Relaxed surfaces of CuNi2Se6 (Pnnm)

Miller indices refer to the conventional cell with roughly a = 5.0 Å, b = 6.1 Å, c = 11.1 Å. A slab's termination, or an adsorbate's site, needn't be the most stable one. Unless it was free, the lattice is the bulk crystal's, which may come from another functional.

A (010) slab (4 Cu, 8 Ni and 24 Se atoms), relaxed in r2SCAN:
36
Lattice="4.9532 0 0 0 11.23 0 0 0 24.7418" pbc="T T F"
Se 1.393 1.967 7.043
Se 1.393 9.263 7.043
Se 1.333 5.615 7.111
Cu 0.143 0 7.92
Ni 0.029 3.745 7.953
Ni 0.029 7.485 7.953
Se 3.44 5.615 8.318
Se 3.399 1.901 8.359
Se 3.399 9.329 8.359
Se 0.987 3.689 10.143
Se 0.987 7.541 10.143
Se 1.028 0 10.184
Ni 2.512 1.864 10.832
Cu 2.513 5.615 10.85
Ni 2.512 9.366 10.832
Se 3.993 0 11.515
Se 4.03 3.685 11.568
Se 4.03 7.545 11.568
Se 1.554 1.93 13.174
Se 1.517 5.615 13.227
Se 1.554 9.3 13.174
Cu 0.037 0 13.893
Ni 0.035 3.751 13.91
Ni 0.035 7.479 13.91
Se 3.464 1.926 14.599
Se 3.505 5.615 14.558
Se 3.464 9.304 14.599
Se 0.963 0 16.424
Se 0.922 3.714 16.383
Se 0.922 7.516 16.383
Ni 2.506 1.87 16.789
Cu 2.62 5.615 16.822
Ni 2.506 9.36 16.789
Se 3.81 0 17.631
Se 3.87 3.648 17.699
Se 3.87 7.582 17.699

A (010) slab with H added as an adsorbate (8 Cu, 1 H, 16 Ni and 48 Se atoms, net moment 0.9 μB), relaxed in r2SCAN with the first 36 atoms held:
73
Lattice="9.9064 0 0 0 11.23 0 0 0 24.7418" pbc="T T F"
Se 1.393 1.967 5.793
Se 6.346 1.967 5.793
Se 1.393 9.263 5.793
Se 6.346 9.263 5.793
Se 1.333 5.615 5.861
Se 6.286 5.615 5.861
Cu 0.143 0 6.67
Cu 5.096 0 6.67
Ni 0.029 3.745 6.703
Ni 4.982 3.745 6.703
Ni 0.029 7.485 6.703
Ni 4.982 7.485 6.703
Se 3.399 1.901 7.109
Se 8.352 1.901 7.109
Se 3.44 5.615 7.068
Se 8.393 5.615 7.068
Se 3.399 9.329 7.109
Se 8.352 9.329 7.109
Se 1.028 0 8.934
Se 5.981 0 8.934
Se 0.987 3.689 8.893
Se 5.94 3.689 8.893
Se 0.987 7.541 8.893
Se 5.94 7.541 8.893
Ni 2.512 1.864 9.582
Ni 7.465 1.864 9.582
Cu 2.513 5.615 9.6
Cu 7.466 5.615 9.6
Ni 2.512 9.366 9.582
Ni 7.465 9.366 9.582
Se 3.993 0 10.265
Se 8.946 0 10.265
Se 4.03 3.685 10.318
Se 8.983 3.685 10.318
Se 4.03 7.545 10.318
Se 8.983 7.545 10.318
Se 1.552 1.933 11.932
Se 6.491 1.931 11.925
Se 1.562 9.294 11.92
Se 6.511 9.297 11.919
Se 1.517 5.615 11.976
Se 6.467 5.619 11.97
Ni 0.03 3.754 12.649
Cu 0.036 11.227 12.629
Ni 4.982 3.756 12.693
Ni 0.04 7.478 12.656
Ni 4.993 7.479 12.66
Cu 4.991 11.228 12.669
Se 8.407 1.93 13.337
Se 3.503 5.621 13.314
Se 8.457 5.618 13.299
Se 3.473 9.307 13.346
Se 8.423 9.3 13.34
Se 3.444 1.91 13.376
Se 0.968 0.014 15.097
Se 0.913 3.716 15.08
Se 5.87 3.721 15.121
Se 0.935 7.525 15.135
Se 5.884 7.516 15.138
Se 5.921 11.227 15.168
Ni 7.47 1.879 15.532
Ni 2.519 9.384 15.535
Ni 7.478 9.359 15.534
Ni 2.481 1.873 15.59
Cu 2.636 5.604 15.579
Cu 7.586 5.618 15.564
Se 3.844 0.007 16.4
Se 8.806 0.01 16.353
Se 8.85 3.659 16.432
Se 3.875 7.591 16.447
Se 8.833 7.584 16.443
Se 3.887 3.632 16.47
H 1.992 1.862 16.948

A (010) slab with H added as an adsorbate (8 Cu, 1 H, 16 Ni and 48 Se atoms, net moment 1 μB), relaxed in r2SCAN with the first 36 atoms held:
73
Lattice="9.9064 0 0 0 11.23 0 0 0 24.7418" pbc="T T F"
Se 1.393 1.967 5.793
Se 6.346 1.967 5.793
Se 1.393 9.263 5.793
Se 6.346 9.263 5.793
Se 1.333 5.615 5.861
Se 6.286 5.615 5.861
Cu 0.143 0 6.67
Cu 5.096 0 6.67
Ni 0.029 3.745 6.703
Ni 4.982 3.745 6.703
Ni 0.029 7.485 6.703
Ni 4.982 7.485 6.703
Se 3.399 1.901 7.109
Se 8.352 1.901 7.109
Se 3.44 5.615 7.068
Se 8.393 5.615 7.068
Se 3.399 9.329 7.109
Se 8.352 9.329 7.109
Se 1.028 0 8.934
Se 5.981 0 8.934
Se 0.987 3.689 8.893
Se 5.94 3.689 8.893
Se 0.987 7.541 8.893
Se 5.94 7.541 8.893
Ni 2.512 1.864 9.582
Ni 7.465 1.864 9.582
Cu 2.513 5.615 9.6
Cu 7.466 5.615 9.6
Ni 2.512 9.366 9.582
Ni 7.465 9.366 9.582
Se 3.993 0 10.265
Se 8.946 0 10.265
Se 4.03 3.685 10.318
Se 8.983 3.685 10.318
Se 4.03 7.545 10.318
Se 8.983 7.545 10.318
Se 1.587 1.941 11.948
Se 6.492 1.913 11.881
Se 6.463 5.637 11.948
Se 1.547 9.296 11.914
Se 6.492 9.299 11.919
Se 1.539 5.601 12
Ni 0.006 3.741 12.621
Ni 0.039 7.474 12.646
Cu 0.049 11.228 12.617
Cu 4.972 0.017 12.672
Ni 5.042 3.752 12.682
Ni 4.971 7.477 12.675
Se 8.424 1.889 13.28
Se 8.461 5.63 13.257
Se 8.4 9.296 13.334
Se 3.476 1.981 13.438
Se 3.506 5.586 13.387
Se 3.447 9.316 13.354
Se 0.814 3.724 15.001
Se 6.001 3.66 15.036
Se 5.838 7.523 15.126
Se 0.935 11.219 15.127
Se 5.901 0.027 15.165
Se 0.905 7.517 15.155
Ni 7.47 1.872 15.434
Cu 7.488 5.56 15.498
Ni 2.476 9.386 15.542
Ni 7.424 9.361 15.51
Ni 2.381 1.911 15.61
Cu 2.523 5.584 15.658
Se 8.705 0.031 16.324
Se 3.756 0.013 16.398
Se 8.794 3.62 16.407
Se 8.746 7.539 16.396
Se 3.823 7.604 16.432
Se 3.323 3.693 17.033
H 2.106 3.716 17.879

A (010) slab with CO added as an adsorbate (1 C, 8 Cu, 16 Ni, 1 O and 48 Se atoms, net moment 0.1 μB), relaxed in r2SCAN with the first 36 atoms held:
74
Lattice="9.9064 0 0 0 11.23 0 0 0 24.7418" pbc="T T F"
Se 1.393 1.967 5.793
Se 6.346 1.967 5.793
Se 1.393 9.263 5.793
Se 6.346 9.263 5.793
Se 1.333 5.615 5.861
Se 6.286 5.615 5.861
Cu 0.143 0 6.67
Cu 5.096 0 6.67
Ni 0.029 3.745 6.703
Ni 4.982 3.745 6.703
Ni 0.029 7.485 6.703
Ni 4.982 7.485 6.703
Se 3.399 1.901 7.109
Se 8.352 1.901 7.109
Se 3.44 5.615 7.068
Se 8.393 5.615 7.068
Se 3.399 9.329 7.109
Se 8.352 9.329 7.109
Se 1.028 0 8.934
Se 5.981 0 8.934
Se 0.987 3.689 8.893
Se 5.94 3.689 8.893
Se 0.987 7.541 8.893
Se 5.94 7.541 8.893
Ni 2.512 1.864 9.582
Ni 7.465 1.864 9.582
Cu 2.513 5.615 9.6
Cu 7.466 5.615 9.6
Ni 2.512 9.366 9.582
Ni 7.465 9.366 9.582
Se 3.993 0 10.265
Se 8.946 0 10.265
Se 4.03 3.685 10.318
Se 8.983 3.685 10.318
Se 4.03 7.545 10.318
Se 8.983 7.545 10.318
Se 1.561 1.941 11.911
Se 6.506 1.932 11.912
Se 6.484 9.3 11.925
Se 1.516 5.612 11.968
Se 6.467 5.608 11.964
Se 1.567 9.302 11.961
Cu 0.035 0.009 12.629
Ni 0.038 3.751 12.648
Ni 4.991 3.75 12.65
Ni 0.031 7.469 12.654
Ni 4.975 7.484 12.674
Cu 4.96 11.211 12.659
Se 3.469 1.926 13.338
Se 8.416 1.934 13.33
Se 3.504 5.611 13.3
Se 8.455 5.605 13.29
Se 8.406 9.301 13.335
Se 3.436 9.295 13.435
Se 5.928 0.02 15.134
Se 0.945 0.052 15.088
Se 0.935 3.711 15.131
Se 5.884 3.714 15.133
Se 0.893 7.482 15.074
Se 5.894 7.496 15.089
Ni 2.517 1.873 15.528
Ni 7.465 1.874 15.525
Ni 7.483 9.357 15.531
Cu 2.629 5.627 15.562
Cu 7.574 5.606 15.555
Ni 2.435 9.364 15.805
Se 8.803 0.033 16.354
Se 3.909 0.103 16.432
Se 8.825 3.644 16.431
Se 3.867 3.653 16.436
Se 8.841 7.545 16.437
Se 3.98 7.488 16.5
C 1.82 9.372 17.551
O 1.518 9.408 18.644
